Relaxed structures: P4/nmm InBi(001) on P63/mmc V2AlC(0001)

3 cells of InBi(001) on 10 of V2AlC(0001), with [100] along [1-100]; the film is strained by +2.5% and −1.4% in the plane and −1.2% along its normal. The learned potential PET-MAD placed the film on the substrate, for up to three pairs of terminations. DFT then relaxed up to 6 Å on each side of the interface, with the rest of the substrate held and the rest of the film rigid, and the same atoms of each slab alone.

The interface (20 Al, 18 Bi, 20 C, 18 In and 40 V atoms), relaxed in r2SCAN+rVV10:
116
Lattice="0 4.9878 0 -14.3986 0 0 0 0 40.32" pbc="T T F"
Al -14.397 1.667 6.647
Al -11.517 1.667 6.647
Al -8.638 1.667 6.647
Al -5.758 1.667 6.647
Al -2.878 1.667 6.647
Al -12.957 4.161 6.647
Al -10.078 4.161 6.647
Al -7.198 4.161 6.647
Al -4.318 4.161 6.647
Al -1.438 4.161 6.647
V -12.958 0.833 8.851
V -10.078 0.833 8.851
V -7.199 0.833 8.851
V -4.319 0.833 8.851
V -1.439 0.833 8.851
V -11.518 3.327 8.851
V -8.639 3.327 8.851
V -5.759 3.327 8.851
V -2.879 3.327 8.851
V 0.001 3.327 8.851
C -11.519 0.004 9.974
C -8.639 0.004 9.974
C -5.759 0.004 9.974
C -2.88 0.004 9.974
C 0 0.004 9.974
C -12.959 2.497 9.974
C -10.079 2.497 9.974
C -7.199 2.497 9.974
C -4.319 2.497 9.974
C -1.44 2.497 9.974
V -11.519 1.665 11.107
V -8.639 1.665 11.107
V -5.759 1.665 11.107
V -2.879 1.665 11.107
V 0 1.665 11.107
V -12.958 4.159 11.107
V -10.079 4.159 11.107
V -7.199 4.159 11.107
V -4.319 4.159 11.107
V -1.44 4.159 11.107
Al -12.959 0.831 13.255
Al -10.079 0.831 13.255
Al -7.199 0.831 13.255
Al -4.32 0.831 13.255
Al -1.44 0.831 13.255
Al -11.519 3.325 13.255
Al -8.639 3.325 13.255
Al -5.76 3.325 13.255
Al -2.88 3.325 13.255
Al 0 3.325 13.255
V -5.773 1.649 15.402
V -11.511 1.659 15.42
V -8.644 1.652 15.412
V -2.876 1.664 15.396
V -0.003 1.666 15.406
V -7.206 4.146 15.42
V -4.321 4.143 15.402
V -12.957 4.165 15.423
V -10.086 4.16 15.426
V -1.435 4.168 15.407
C -2.878 0.003 16.541
C -12.956 2.486 16.525
C -4.33 2.481 16.511
C -1.441 2.516 16.535
C -5.761 4.957 16.533
C -11.52 0.013 16.578
C -8.647 0 16.575
C -0.004 0.014 16.563
C -10.079 2.505 16.561
C -7.204 2.474 16.553
V -7.184 0.811 17.648
V -4.333 0.83 17.59
V -1.46 0.857 17.622
V -14.386 3.325 17.62
V -11.541 3.33 17.645
V -8.642 3.302 17.634
V -2.894 3.318 17.611
V -10.069 0.846 17.653
V -12.967 0.866 17.658
V -5.745 3.288 17.659
In -10.228 4.187 19.932
Bi -1.374 4.338 19.873
In -5.716 4.752 19.937
Bi -8.06 1.95 20.03
In -3.831 2.214 19.981
Bi -12.909 2.535 20.02
In -12.621 0.215 22.114
In -1.928 2.792 22.448
Bi -9.726 0.223 22.584
Bi -4.696 0.777 22.58
In -6.578 3.181 22.558
Bi -0.717 0.343 23.653
Bi -13.173 2.958 25.104
Bi -8.374 2.958 25.104
Bi -3.574 2.958 25.104
In -13.174 0.464 26.952
In -8.374 0.464 26.952
In -3.575 0.464 26.952
In -10.774 2.959 27.029
In -5.974 2.959 27.029
In -1.175 2.959 27.029
Bi -10.774 0.465 28.878
Bi -5.974 0.465 28.878
Bi -1.175 0.465 28.878
Bi -13.17 2.96 30.146
Bi -8.371 2.96 30.146
Bi -3.571 2.96 30.146
In -13.161 0.466 31.971
In -8.362 0.466 31.971
In -3.562 0.466 31.971
In -10.769 2.964 32.061
In -5.97 2.964 32.061
In -1.17 2.964 32.061
Bi -10.761 0.471 33.792
Bi -5.962 0.471 33.792
Bi -1.162 0.471 33.792

The strained slab of P4/nmm InBi(001) alone (18 Bi and 18 In atoms), relaxed in r2SCAN+rVV10:
36
Lattice="0 4.9878 0 -14.3986 0 0 0 0 26.88" pbc="T T F"
Bi -13.268 2.982 6.552
Bi -8.469 2.981 6.552
Bi -3.668 2.982 6.552
In -13.271 0.487 8.344
In -8.472 0.486 8.343
In -3.672 0.486 8.342
In -10.868 2.978 8.41
In -6.069 2.978 8.409
In -1.269 2.975 8.41
Bi -10.874 0.483 10.299
Bi -6.075 0.483 10.298
Bi -1.276 0.476 10.299
Bi -13.282 2.971 11.556
Bi -8.483 2.971 11.556
Bi -3.683 2.971 11.556
In -13.283 0.477 13.405
In -8.483 0.477 13.405
In -3.684 0.477 13.405
In -10.883 2.972 13.481
In -6.083 2.972 13.481
In -1.284 2.972 13.481
Bi -10.883 0.478 15.33
Bi -6.083 0.478 15.33
Bi -1.284 0.478 15.33
Bi -13.279 2.972 16.599
Bi -8.48 2.972 16.599
Bi -3.68 2.972 16.599
In -13.27 0.479 18.423
In -8.47 0.479 18.423
In -3.671 0.479 18.423
In -10.878 2.977 18.514
In -6.079 2.977 18.514
In -1.279 2.977 18.514
Bi -10.87 0.484 20.245
Bi -6.071 0.484 20.245
Bi -1.271 0.484 20.245
